Relaxed surfaces of V3Mn4C5 (P-3m1)

Miller indices refer to the conventional cell with roughly a = 2.9 Å, c = 15.6 Å. A slab's termination, or an adsorbate's site, needn't be the most stable one. Unless it was free, the lattice is the bulk crystal's, which may come from another functional.

A (0001) slab (10 C, 8 Mn and 6 V atoms, net moment 0.5 μB), relaxed in r2SCAN with the first 16 atoms held:
24
Lattice="2.9161 0 0 -1.4581 2.5254 0 0 0 43.7224" pbc="T T F"
V 0 1.684 11.865
C 1.458 0.842 13.155
Mn 0 0 14.048
Mn 1.458 0.842 16.283
C 0 1.684 17.264
V 0 0 18.513
C 1.458 0.842 19.763
Mn 0 1.684 20.744
Mn 0 0 22.979
C 0 1.684 23.872
V 1.458 0.842 25.161
C 0 0 26.363
V 0 1.684 27.564
C 1.458 0.842 28.853
Mn 0 0 29.747
Mn 1.458 0.842 31.981
Mn 0 0 7.293
C 0 1.684 8.156
V 1.458 0.842 9.487
C 0 0 10.67
C 0 1.684 32.974
V 0 0 34.207
C 1.458 0.842 35.507
Mn 0 1.684 36.397

A (10-10) slab (50 C, 40 Mn and 30 V atoms), relaxed in r2SCAN:
120
Lattice="2.9161 0 0 0 31.397 0 0 0 29.7126" pbc="T T F"
Mn 0 12.387 7.46
Mn 0 28.086 7.46
C 1.458 13.509 8.087
C 1.458 29.208 8.087
Mn 1.458 9.979 8.251
Mn 1.458 25.677 8.251
C 0 8.903 8.934
C 0 24.601 8.934
V 0 14.567 9.115
V 0 30.266 9.115
C 1.458 0.13 9.802
Mn 1.458 12.294 9.788
C 1.458 15.828 9.802
Mn 1.458 27.992 9.788
V 1.458 7.806 9.917
V 1.458 23.505 9.917
C 0 6.523 10.592
C 0 13.301 10.624
C 0 22.222 10.592
C 0 29 10.624
Mn 0 10.076 10.67
Mn 0 25.775 10.67
V 0 1.164 10.76
V 0 16.862 10.76
C 1.458 2.561 11.437
C 1.458 18.26 11.437
Mn 1.458 5.587 11.489
C 1.458 9.025 11.468
V 1.458 14.519 11.523
Mn 1.458 21.285 11.489
C 1.458 24.724 11.468
V 1.458 30.217 11.523
C 0 0.023 12.336
Mn 0 3.33 12.319
Mn 0 12.34 12.289
C 0 15.721 12.336
Mn 0 19.029 12.319
Mn 0 28.039 12.289
V 0 7.816 12.356
V 0 23.514 12.356
V 1.458 1.19 13.211
C 1.458 6.579 13.185
Mn 1.458 10.067 13.154
C 1.458 13.196 13.159
V 1.458 16.889 13.211
C 1.458 22.277 13.185
Mn 1.458 25.765 13.154
C 1.458 28.895 13.159
C 0 2.493 14.002
Mn 0 5.607 14.017
C 0 9.096 14.014
V 0 14.513 13.995
C 0 18.191 14.002
Mn 0 21.305 14.017
C 0 24.795 14.014
V 0 30.211 13.995
C 1.458 0 14.856
Mn 1.458 3.394 14.853
V 1.458 7.849 14.856
Mn 1.458 12.304 14.86
C 1.458 15.699 14.856
Mn 1.458 19.093 14.853
V 1.458 23.548 14.856
Mn 1.458 28.003 14.86
V 0 1.186 15.718
C 0 6.602 15.698
Mn 0 10.092 15.696
C 0 13.206 15.711
V 0 16.884 15.718
C 0 22.301 15.698
Mn 0 25.79 15.696
C 0 28.904 15.711
C 1.458 9.12 16.528
V 1.458 14.508 16.501
C 1.458 24.818 16.528
V 1.458 30.207 16.501
C 1.458 2.502 16.554
Mn 1.458 5.632 16.558
C 1.458 18.201 16.554
Mn 1.458 21.33 16.558
Mn 0 3.358 17.424
V 0 7.883 17.356
Mn 0 12.368 17.394
C 0 15.676 17.377
Mn 0 19.057 17.424
V 0 23.581 17.356
Mn 0 28.067 17.394
C 0 31.374 17.377
V 1.458 1.18 18.189
C 1.458 6.673 18.245
Mn 1.458 10.112 18.224
V 1.458 16.878 18.189
C 1.458 22.372 18.245
Mn 1.458 25.81 18.224
C 1.458 13.137 18.276
C 1.458 28.836 18.276
Mn 0 5.622 19.042
V 0 14.535 18.953
Mn 0 21.321 19.042
V 0 30.233 18.953
C 0 2.397 19.088
C 0 9.175 19.12
C 0 18.096 19.088
C 0 24.874 19.12
V 1.458 7.892 19.795
V 1.458 23.591 19.795
Mn 1.458 3.405 19.924
C 1.458 15.569 19.911
Mn 1.458 19.103 19.924
C 1.458 31.267 19.911
V 0 1.131 20.597
V 0 16.83 20.597
C 0 6.796 20.778
C 0 22.494 20.778
Mn 1.458 5.72 21.461
Mn 1.458 21.418 21.461
C 1.458 2.189 21.625
C 1.458 17.888 21.625
Mn 0 3.311 22.253
Mn 0 19.01 22.253

A (01-11) slab (50 C, 40 Mn and 30 V atoms, net moment 2.8 μB), relaxed in r2SCAN:
120
Lattice="2.9161 0 0 0 31.8007 0 0 0 30.9387" pbc="T T F"
Mn 0 28.401 7.407
C 1.458 29.608 7.835
Mn 1.458 26.173 8.59
Mn 0 10.608 8.726
V 0 30.829 8.676
C 1.458 0.378 9.13
C 1.458 9.554 9.451
C 0 25.234 9.451
Mn 1.458 28.713 9.725
V 0 1.565 9.902
Mn 0 13.059 10.063
C 1.458 3.002 10.331
C 0 29.853 10.376
C 1.458 14.265 10.495
V 0 8.612 10.578
V 1.458 24.331 10.613
Mn 0 4.032 11.048
Mn 1.458 10.94 11.01
Mn 0 26.693 10.954
V 1.458 31.2 11.06
V 0 15.492 11.306
C 1.458 7.443 11.429
C 0 23.192 11.504
C 0 0.732 11.655
C 1.458 16.849 11.771
C 0 10.039 11.949
C 1.458 25.804 11.925
Mn 0 29.201 12.181
V 1.458 2.053 12.333
Mn 0 6.658 12.444
Mn 1.458 13.415 12.366
V 0 18.027 12.543
Mn 1.458 22.432 12.551
C 0 3.419 12.932
C 1.458 30.192 12.894
V 1.458 8.973 13.001
C 0 14.498 13.016
C 1.458 19.525 12.977
V 0 24.776 13.012
Mn 1.458 27.126 13.401
Mn 1.458 4.497 13.548
Mn 0 11.3 13.464
V 0 31.636 13.492
V 1.458 15.845 13.7
Mn 0 20.4 13.74
C 0 7.855 13.99
C 1.458 23.71 14.045
C 1.458 1.139 14.161
C 0 17.163 14.281
C 0 26.328 14.42
C 1.458 10.472 14.454
Mn 1.458 29.616 14.717
V 0 2.47 14.791
Mn 0 13.809 14.817
Mn 1.458 6.992 14.966
V 1.458 18.448 14.972
Mn 0 22.908 15.038
C 1.458 3.909 15.403
C 0 30.643 15.403
V 0 9.354 15.469
C 1.458 14.8 15.536
C 0 19.865 15.535
V 1.458 25.254 15.469
Mn 0 27.601 15.901
V 1.458 0.261 15.966
Mn 1.458 11.717 15.973
Mn 0 4.899 16.122
V 0 16.238 16.147
Mn 1.458 20.892 16.221
C 1.458 8.236 16.485
C 0 24.181 16.519
C 0 1.545 16.657
C 1.458 17.569 16.778
C 0 10.853 16.949
C 1.458 26.799 16.893
V 1.458 2.864 17.239
Mn 0 30.109 17.199
Mn 1.458 14.211 17.391
V 0 18.872 17.447
Mn 0 7.408 17.475
Mn 1.458 23.382 17.538
C 0 4.21 17.923
V 1.458 9.735 17.938
V 0 25.733 17.926
C 0 15.29 18.007
C 1.458 20.316 18.045
C 1.458 30.983 17.962
V 0 0.681 18.396
Mn 1.458 28.077 18.387
Mn 0 12.05 18.495
Mn 1.458 5.293 18.573
V 1.458 16.655 18.606
Mn 0 21.308 18.757
C 0 8.669 18.989
C 1.458 24.705 19.014
C 1.458 1.859 19.168
C 0 17.976 19.284
C 0 27.317 19.435
C 1.458 11.266 19.51
V 0 3.216 19.632
Mn 1.458 7.769 19.928
Mn 0 14.676 19.891
V 1.458 19.309 19.878
Mn 0 23.816 19.984
V 1.458 26.178 20.326
C 1.458 4.443 20.444
V 0 10.096 20.361
C 1.458 15.707 20.607
C 0 20.656 20.562
Mn 0 5.649 20.876
V 0 17.143 21.036
Mn 1.458 21.796 21.214
C 1.458 9.154 21.487
C 0 25.274 21.488
C 1.458 18.33 21.808
Mn 0 8.1 22.213
V 0 19.679 22.262
Mn 1.458 24.336 22.349
C 1.458 20.901 23.103
Mn 0 22.108 23.531

A (01-12) slab (50 C, 40 Mn and 30 V atoms), relaxed in r2SCAN:
120
Lattice="2.9161 0 0 0 32.9821 0 0 0 28.748" pbc="T T F"
Mn 1.458 11.449 7.504
Mn 1.458 27.94 7.504
C 0 10.531 8.397
Mn 1.458 14.082 8.423
C 0 27.023 8.397
Mn 1.458 30.573 8.423
C 0 15.33 8.663
C 0 31.821 8.663
V 1.458 0.183 9.281
V 1.458 16.674 9.281
C 0 1.582 9.525
C 0 18.073 9.525
V 1.458 9.793 9.666
Mn 0 12.155 9.705
V 1.458 26.284 9.666
Mn 0 28.646 9.705
V 1.458 2.875 10.102
V 1.458 19.366 10.102
C 0 4.357 10.304
C 0 20.848 10.304
Mn 0 14.795 10.648
Mn 0 31.286 10.648
C 0 8.786 10.702
C 0 25.277 10.702
C 1.458 11.427 10.782
C 1.458 27.918 10.782
Mn 1.458 5.466 10.871
Mn 1.458 21.957 10.871
C 1.458 15.967 11.121
C 1.458 32.458 11.121
V 0 0.907 11.588
V 0 17.398 11.588
Mn 1.458 8.2 11.837
Mn 1.458 24.691 11.837
C 1.458 2.307 11.959
V 0 10.557 11.997
C 1.458 18.798 11.959
V 0 27.048 11.997
Mn 1.458 12.915 12.072
Mn 1.458 29.406 12.072
V 0 3.701 12.446
V 0 20.192 12.446
C 1.458 5.149 12.817
C 1.458 21.64 12.816
Mn 1.458 15.584 13.004
Mn 1.458 32.075 13.004
C 1.458 9.625 13.16
C 0 12.267 13.186
C 1.458 26.116 13.16
C 0 28.758 13.186
Mn 0 6.294 13.272
Mn 0 22.785 13.272
C 0 0.177 13.561
C 0 16.668 13.561
V 1.458 1.691 13.935
V 1.458 18.182 13.935
Mn 0 8.94 14.268
Mn 0 25.431 14.268
C 0 3.094 14.374
V 1.458 11.339 14.374
C 0 19.585 14.374
V 1.458 27.831 14.374
Mn 0 13.739 14.48
Mn 0 30.23 14.48
V 1.458 4.497 14.813
V 1.458 20.988 14.813
C 0 6.011 15.187
C 0 22.502 15.187
Mn 0 16.385 15.476
Mn 0 32.876 15.476
C 0 10.412 15.562
C 1.458 13.054 15.588
C 0 26.903 15.562
C 1.458 29.545 15.588
Mn 1.458 7.095 15.744
Mn 1.458 23.586 15.744
C 1.458 1.039 15.932
C 1.458 17.53 15.931
V 0 2.487 16.302
V 0 18.978 16.302
Mn 1.458 9.764 16.676
Mn 1.458 26.255 16.676
C 1.458 3.881 16.789
V 0 12.122 16.751
C 1.458 20.372 16.789
V 0 28.613 16.751
Mn 1.458 14.479 16.911
Mn 1.458 30.97 16.911
V 0 5.281 17.16
V 0 21.772 17.16
C 1.458 6.712 17.627
C 1.458 23.203 17.627
Mn 1.458 0.722 17.877
Mn 1.458 17.213 17.877
C 1.458 11.252 17.966
C 0 13.893 18.046
C 1.458 27.743 17.966
C 0 30.385 18.046
Mn 0 7.884 18.1
Mn 0 24.375 18.1
C 0 1.831 18.444
C 0 18.322 18.444
V 1.458 3.313 18.646
V 1.458 19.804 18.646
Mn 0 10.524 19.043
Mn 0 27.015 19.043
V 1.458 12.886 19.083
V 1.458 29.377 19.083
C 0 4.606 19.223
C 0 21.097 19.223
V 1.458 6.005 19.467
V 1.458 22.496 19.467
C 0 7.349 20.085
C 0 23.84 20.085
Mn 1.458 8.597 20.325
Mn 1.458 25.088 20.325
C 0 12.147 20.351
C 0 28.639 20.351
Mn 1.458 11.23 21.244
Mn 1.458 27.721 21.244
